Relaxed structures from a DFT study of the gas-phase addition CrO2Cl2 + HCl → CrO(OH)Cl3

They can include metastable forms and fragments. Learned potentials proposed many of the starting structures.

A free molecule (3 Cl, 1 Cr, 1 H and 2 O atoms, singlet), relaxed in ωB97X-D3(BJ):
7
pbc="F F F"
Cr 0.318 -0.003 -0.201
Cl -0.348 -0.196 -2.227
Cl 0.894 2.059 -0.593
Cl -0.328 0.968 1.748
O -0.706 -1.235 0.437
H -1.512 -0.976 0.915
O 1.683 -0.616 -0.078
